Relaxed structures: Fm-3m CaS(100) on Pm-3m BaSnO3(100)

5 cells of CaS(100) on 5 of BaSnO3(100), with [03-1] along [012]; the film is strained by +2.6% and +2.6% in the plane and −0.7% along its normal. The learned potential PET-MAD placed the film on the substrate, for up to three pairs of terminations. DFT then relaxed up to 6 Å on each side of the interface, with the rest of the substrate held and the rest of the film rigid, and the same atoms of each slab alone.

The interface (25 Ba, 35 Ca, 75 O, 35 S and 25 Sn atoms), relaxed in r2SCAN+rVV10:
195
Lattice="4.1233 8.2465 0 -8.2465 4.1233 0 0 0 51.2" pbc="T T F"
O -2.065 2.06 6.532
O -6.188 6.183 6.532
O -2.065 6.183 6.532
O 2.059 6.183 6.532
O -2.065 10.307 6.532
Ba -8.245 4.122 6.656
Ba -4.122 4.122 6.656
Ba 0.001 4.122 6.656
Ba -4.122 8.245 6.656
Ba 0.001 8.245 6.656
Sn -2.063 2.059 8.571
O 0 2.06 8.592
O -6.184 4.122 8.592
O -2.061 4.122 8.592
Sn -6.186 6.183 8.571
O -4.123 6.183 8.592
Sn -2.063 6.183 8.571
O 0 6.183 8.592
Sn 2.061 6.183 8.571
O -6.184 8.245 8.592
O -2.061 8.245 8.592
O 2.062 8.245 8.592
O -4.123 10.307 8.592
Sn -2.063 10.306 8.571
O 0 10.307 8.592
O -2.063 2.062 10.641
O -6.186 6.185 10.641
O -2.063 6.185 10.641
O 2.061 6.185 10.641
O -2.063 10.309 10.641
Ba -4.126 4.12 10.67
Ba -0.003 4.12 10.67
Ba -4.126 8.244 10.67
Ba -0.002 8.244 10.67
Ba 4.121 8.244 10.67
O -4.123 2.062 12.705
Sn -2.062 2.062 12.705
O 0 2.062 12.705
O -6.185 4.123 12.705
O -2.062 4.123 12.705
O 2.062 4.123 12.705
Sn -6.185 6.185 12.705
O -4.123 6.185 12.705
Sn -2.062 6.185 12.705
O 0 6.185 12.705
Sn 2.062 6.185 12.705
O -2.062 8.247 12.705
O 2.062 8.246 12.705
O -4.123 10.308 12.705
Sn -2.062 10.308 12.705
Ba 0 0 14.766
O -2.062 2.062 14.766
Ba -4.123 4.123 14.766
Ba 0 4.123 14.766
O -6.185 6.185 14.766
O -2.062 6.185 14.766
O 2.062 6.185 14.766
Ba -4.123 8.246 14.766
Ba 0 8.246 14.766
O -2.062 10.308 14.766
O -4.123 2.062 16.828
Sn -2.062 2.062 16.828
O 0 2.062 16.828
O -6.185 4.123 16.828
O -2.062 4.123 16.828
O 2.062 4.123 16.828
Sn -6.185 6.185 16.828
O -4.123 6.185 16.828
Sn -2.062 6.185 16.828
O 0 6.185 16.828
Sn 2.062 6.185 16.828
O -2.062 8.247 16.828
O 2.062 8.246 16.828
O -4.123 10.308 16.828
Sn -2.062 10.308 16.828
Ba 0 0 18.89
O -2.062 2.062 18.89
Ba -4.123 4.123 18.89
Ba 0 4.123 18.89
O -6.185 6.185 18.89
O -2.062 6.185 18.89
O 2.062 6.185 18.89
Ba -4.123 8.246 18.89
Ba 0 8.246 18.89
O -2.062 10.308 18.89
O 2.065 8.272 20.837
O -6.2 4.131 20.908
O -4.111 6.191 20.896
O -0.022 6.165 20.93
Sn 2.057 6.194 20.9
O -4.105 10.285 20.947
Sn -2.079 2.045 20.956
O -4.125 2.077 20.96
O -0.006 2.066 21.011
O -2.089 4.093 20.984
O 2.049 4.12 20.997
Sn -6.168 6.18 20.961
Sn -2.065 6.168 20.952
O -2.023 8.253 21.003
Sn -2.052 10.331 20.961
O 2.035 6.504 22.847
Ba -0.112 4.064 22.995
Ba -8.198 4.158 23.012
O -6.037 6.012 23.032
O -2.17 6.083 23.039
Ba -4.044 8.199 22.957
Ba -0.042 8.295 23.029
O -2.181 1.977 23.147
O -1.943 10.47 23.067
Ba -4.098 4.098 23.18
O 2.058 4.143 24.516
Sn 2.055 6.11 24.747
O -4.171 10.269 24.697
O 0.031 6.112 24.752
O -0.006 2.028 24.9
O -2.046 8.286 24.878
Sn -1.964 6.245 25.085
Sn -6.182 6.316 25.06
Sn -2.187 10.325 25.121
Sn -2.027 1.951 25.223
O -4.067 6.436 25.338
O -1.933 4.13 25.374
O -6.288 4.223 25.386
O -0.023 10.251 25.426
O 2.039 7.998 25.481
S 1.667 3.443 27.527
Ca -1.253 4.19 27.648
Ca -3.809 7.289 27.575
S -3.143 10.192 27.627
Ca -6.864 4.708 27.673
S -0.939 6.952 27.66
Ca 1.981 7.019 27.668
Ca -0.298 10.001 27.738
S -1.608 1.465 27.784
S -4.084 4.494 27.963
S 2.085 6.606 30.416
Ca 1.676 3.646 30.461
S -1.158 4.12 30.547
S -7.03 4.888 30.529
Ca -0.861 6.977 30.513
S -3.721 7.436 30.519
Ca -3.251 10.259 30.521
Ca -1.616 1.283 30.586
Ca -4.095 4.526 30.585
S -0.378 9.828 30.559
S -1.629 1.215 33.339
S 1.67 3.689 33.339
Ca -1.217 4.101 33.339
S -4.103 4.514 33.339
Ca -6.989 4.926 33.339
Ca 2.082 6.576 33.339
S -0.804 6.988 33.339
Ca -3.69 7.4 33.339
Ca -0.392 9.874 33.339
S -3.278 10.286 33.339
Ca -1.629 1.215 36.16
Ca 1.67 3.689 36.16
S -1.217 4.101 36.16
Ca -4.103 4.514 36.16
S -6.989 4.926 36.16
S 2.082 6.576 36.16
Ca -0.804 6.988 36.16
S -3.69 7.4 36.16
S -0.392 9.874 36.16
Ca -3.278 10.286 36.16
S -1.629 1.215 38.981
S 1.67 3.689 38.981
Ca -1.217 4.101 38.981
S -4.103 4.514 38.981
Ca -6.989 4.926 38.981
Ca 2.082 6.576 38.981
S -0.804 6.988 38.981
Ca -3.69 7.4 38.981
Ca -0.392 9.874 38.981
S -3.278 10.286 38.981
Ca -1.624 1.216 41.817
Ca 1.675 3.69 41.817
S -1.216 4.101 41.783
Ca -4.098 4.514 41.817
S -6.989 4.926 41.783
S 2.082 6.575 41.783
Ca -0.799 6.988 41.817
S -3.69 7.4 41.783
S -0.392 9.874 41.783
Ca -3.273 10.287 41.817
Ca -1.211 4.099 44.546
Ca -6.984 4.924 44.546
Ca 2.087 6.573 44.546
Ca -3.685 7.398 44.546
Ca -0.387 9.872 44.546
S -1.625 1.214 44.631
S 1.674 3.688 44.631
S -4.099 4.513 44.631
S -0.8 6.987 44.631
S -3.274 10.286 44.631

The strained slab of Fm-3m CaS(100) alone (35 Ca and 35 S atoms), relaxed in r2SCAN+rVV10:
70
Lattice="4.1233 8.2465 0 -8.2465 4.1233 0 0 0 30.24" pbc="T T F"
S -1.618 1.261 6.649
S 1.68 3.735 6.649
S -4.093 4.56 6.649
S -0.793 7.034 6.649
S -3.268 10.332 6.649
Ca -1.204 4.146 6.736
Ca -6.978 4.969 6.736
Ca 2.095 6.62 6.735
Ca -3.679 7.444 6.736
Ca -0.38 9.918 6.736
Ca -1.619 1.26 9.464
Ca 1.679 3.735 9.464
S -1.209 4.148 9.496
Ca -4.093 4.559 9.464
S -6.981 4.973 9.495
S 2.09 6.622 9.495
Ca -0.794 7.033 9.464
S -3.683 7.447 9.496
S -0.384 9.921 9.496
Ca -3.269 10.332 9.464
S -1.622 1.262 12.3
S 1.677 3.736 12.3
Ca -1.209 4.149 12.3
S -4.095 4.561 12.3
Ca -6.982 4.973 12.3
Ca 2.09 6.623 12.3
S -0.797 7.035 12.3
Ca -3.683 7.447 12.3
Ca -0.384 9.921 12.3
S -3.271 10.334 12.3
Ca -1.622 1.262 15.121
Ca 1.677 3.736 15.121
S -1.209 4.149 15.121
Ca -4.095 4.561 15.121
S -6.982 4.973 15.121
S 2.09 6.623 15.121
Ca -0.797 7.035 15.121
S -3.683 7.447 15.121
S -0.384 9.921 15.121
Ca -3.271 10.334 15.121
S -1.622 1.262 17.942
S 1.677 3.736 17.942
Ca -1.209 4.149 17.942
S -4.095 4.561 17.942
Ca -6.982 4.973 17.942
Ca 2.09 6.623 17.942
S -0.797 7.035 17.942
Ca -3.683 7.447 17.942
Ca -0.384 9.921 17.942
S -3.271 10.334 17.942
S -1.209 4.148 20.743
S -6.981 4.973 20.743
S 2.09 6.622 20.743
S -3.683 7.447 20.743
S -0.384 9.921 20.743
Ca -1.616 1.263 20.777
Ca 1.682 3.737 20.777
Ca -4.09 4.561 20.777
Ca -0.792 7.035 20.777
Ca -3.266 10.334 20.777
Ca -1.204 4.146 23.506
Ca -6.977 4.971 23.506
Ca 2.095 6.62 23.506
Ca -3.678 7.445 23.506
Ca -0.379 9.919 23.506
S -1.617 1.262 23.591
S 1.681 3.736 23.591
S -4.091 4.56 23.591
S -0.793 7.034 23.591
S -3.267 10.333 23.591

The interface (25 Ba, 35 Ca, 75 O, 35 S and 25 Sn atoms), relaxed in r2SCAN+rVV10:
195
Lattice="4.1233 8.2465 0 -8.2465 4.1233 0 0 0 51.84" pbc="T T F"
O -0.001 2.059 6.733
O -6.182 4.122 6.732
O -2.059 4.122 6.732
O -4.124 6.182 6.733
O -0.001 6.182 6.733
O -6.182 8.245 6.732
O -2.059 8.245 6.732
O 2.064 8.245 6.732
O -4.124 10.306 6.733
O -0.001 10.306 6.733
Sn -2.063 2.06 6.751
Sn -6.187 6.184 6.751
Sn -2.063 6.184 6.751
Sn 2.06 6.184 6.751
Sn -2.063 10.307 6.751
Ba -4.125 4.12 8.724
Ba -0.002 4.12 8.724
Ba -4.125 8.243 8.724
Ba -0.002 8.243 8.724
Ba 4.122 8.243 8.724
O -2.062 2.061 8.777
O -6.185 6.184 8.777
O -2.062 6.184 8.777
O 2.062 6.184 8.777
O -2.062 10.307 8.777
O -4.123 2.061 10.833
Sn -2.061 2.06 10.839
O 0.001 2.061 10.833
O -6.183 4.122 10.834
O -2.059 4.122 10.834
Sn -6.184 6.183 10.839
O -4.123 6.184 10.833
Sn -2.061 6.183 10.839
O 0.001 6.184 10.833
Sn 2.062 6.183 10.839
O -6.183 8.245 10.834
O -2.059 8.245 10.834
O 2.064 8.245 10.834
O -4.122 10.308 10.833
Sn -2.061 10.306 10.839
Ba 0 0 12.894
O -2.062 2.062 12.894
Ba -4.123 4.123 12.894
Ba 0 4.123 12.894
O -6.185 6.185 12.894
O -2.062 6.185 12.894
O 2.062 6.185 12.894
Ba -4.123 8.246 12.894
Ba 0 8.246 12.894
O -2.062 10.308 12.894
O -4.123 2.062 14.955
Sn -2.062 2.062 14.955
O 0 2.062 14.955
O -6.185 4.123 14.955
O -2.062 4.123 14.955
O 2.062 4.123 14.955
Sn -6.185 6.185 14.955
O -4.123 6.185 14.955
Sn -2.062 6.185 14.955
O 0 6.185 14.955
Sn 2.062 6.185 14.955
O -2.062 8.247 14.955
O 2.062 8.246 14.955
O -4.123 10.308 14.955
Sn -2.062 10.308 14.955
Ba 0 0 17.017
O -2.062 2.062 17.017
Ba -4.123 4.123 17.017
Ba 0 4.123 17.017
O -6.185 6.185 17.017
O -2.062 6.185 17.017
O 2.062 6.185 17.017
Ba -4.123 8.246 17.017
Ba 0 8.246 17.017
O -2.062 10.308 17.017
O -4.123 2.062 19.079
Sn -2.062 2.062 19.079
O 0 2.062 19.079
O -6.185 4.123 19.079
O -2.062 4.123 19.079
O 2.062 4.123 19.079
Sn -6.185 6.185 19.079
O -4.123 6.185 19.079
Sn -2.062 6.185 19.079
O 0 6.185 19.079
Sn 2.062 6.185 19.079
O -2.062 8.247 19.079
O 2.062 8.246 19.079
O -4.123 10.308 19.079
Sn -2.062 10.308 19.079
Ba -0.006 0.014 21.108
Ba -4.114 4.125 21.121
Ba -0.009 4.123 21.122
O -6.189 6.189 21.136
O 2.002 6.19 21.119
Ba -4.119 8.232 21.108
Ba 0 8.246 21.113
O -2.006 10.304 21.115
O -2.062 2.112 21.163
O -2.055 6.133 21.162
O -4.126 10.307 22.997
O -6.182 4.138 23.116
O 2.05 4.106 23.131
O -2.029 8.245 23.13
O 2.032 8.251 23.147
O -4.12 2.103 23.221
O -0.031 2.083 23.242
O -0.003 6.147 23.234
Sn -6.183 6.183 23.207
O -4.093 6.166 23.223
Sn 2.084 6.18 23.172
Sn -2.086 10.313 23.164
Sn -2.072 2.047 23.271
Sn -2.054 6.206 23.27
O -2.059 4.127 23.394
Ba -8.203 4.132 25.096
Ba -4.163 4.056 25.132
Ba 0.029 4.181 25.131
Ba -4.167 8.244 25.093
Ba 0.001 8.245 25.098
O 2.189 6.134 25.173
O -6.175 6.169 25.229
O -2.183 10.36 25.161
O -2.151 1.893 25.402
O -1.99 6.385 25.394
Ca -2.432 1.46 27.924
Ca -1.749 6.897 27.938
S -2.092 4.181 28.188
S 1.146 6.629 28.169
S -1.218 10.009 28.166
S 0.378 0.878 28.252
S -4.574 7.505 28.256
Ca -4.162 10.367 28.344
Ca -5.078 4.628 28.439
Ca 0.871 3.769 28.463
S -2.498 1.322 30.993
Ca -2.102 4.188 31.029
Ca 1.153 6.729 30.989
S -1.698 7.057 30.989
Ca -1.225 9.906 30.982
Ca 0.318 0.881 31.071
S 0.8 3.776 31.101
S -4.998 4.609 31.092
Ca -4.513 7.498 31.073
S -4.161 10.375 31.052
S 0.374 0.894 33.856
Ca -2.512 1.306 33.856
Ca 0.787 3.78 33.856
S -2.1 4.192 33.856
Ca -4.986 4.605 33.856
S 1.199 6.666 33.856
Ca -1.687 7.079 33.856
S -4.574 7.491 33.856
S -1.275 9.965 33.856
Ca -4.161 10.377 33.856
Ca 0.374 0.894 36.677
S -2.512 1.306 36.677
S 0.787 3.78 36.677
Ca -2.1 4.192 36.677
S -4.986 4.605 36.677
Ca 1.199 6.666 36.677
S -1.687 7.079 36.677
Ca -4.574 7.491 36.677
Ca -1.275 9.965 36.677
S -4.161 10.377 36.677
S 0.374 0.894 39.498
Ca -2.512 1.306 39.498
Ca 0.787 3.78 39.498
S -2.1 4.192 39.498
Ca -4.986 4.605 39.498
S 1.199 6.666 39.498
Ca -1.687 7.079 39.498
S -4.574 7.491 39.498
S -1.275 9.965 39.498
Ca -4.161 10.377 39.498
Ca 0.379 0.894 42.334
S -2.512 1.306 42.299
S 0.787 3.78 42.299
Ca -2.095 4.193 42.334
S -4.986 4.604 42.299
Ca 1.204 6.667 42.334
S -1.687 7.078 42.299
Ca -4.569 7.491 42.334
Ca -1.27 9.965 42.334
S -4.161 10.377 42.299
S 0.379 0.893 45.148
Ca -2.507 1.304 45.063
Ca 0.792 3.778 45.063
S -2.095 4.192 45.148
Ca -4.981 4.602 45.063
S 1.203 6.666 45.148
Ca -1.682 7.076 45.063
S -4.569 7.49 45.148
S -1.271 9.964 45.148
Ca -4.156 10.375 45.063
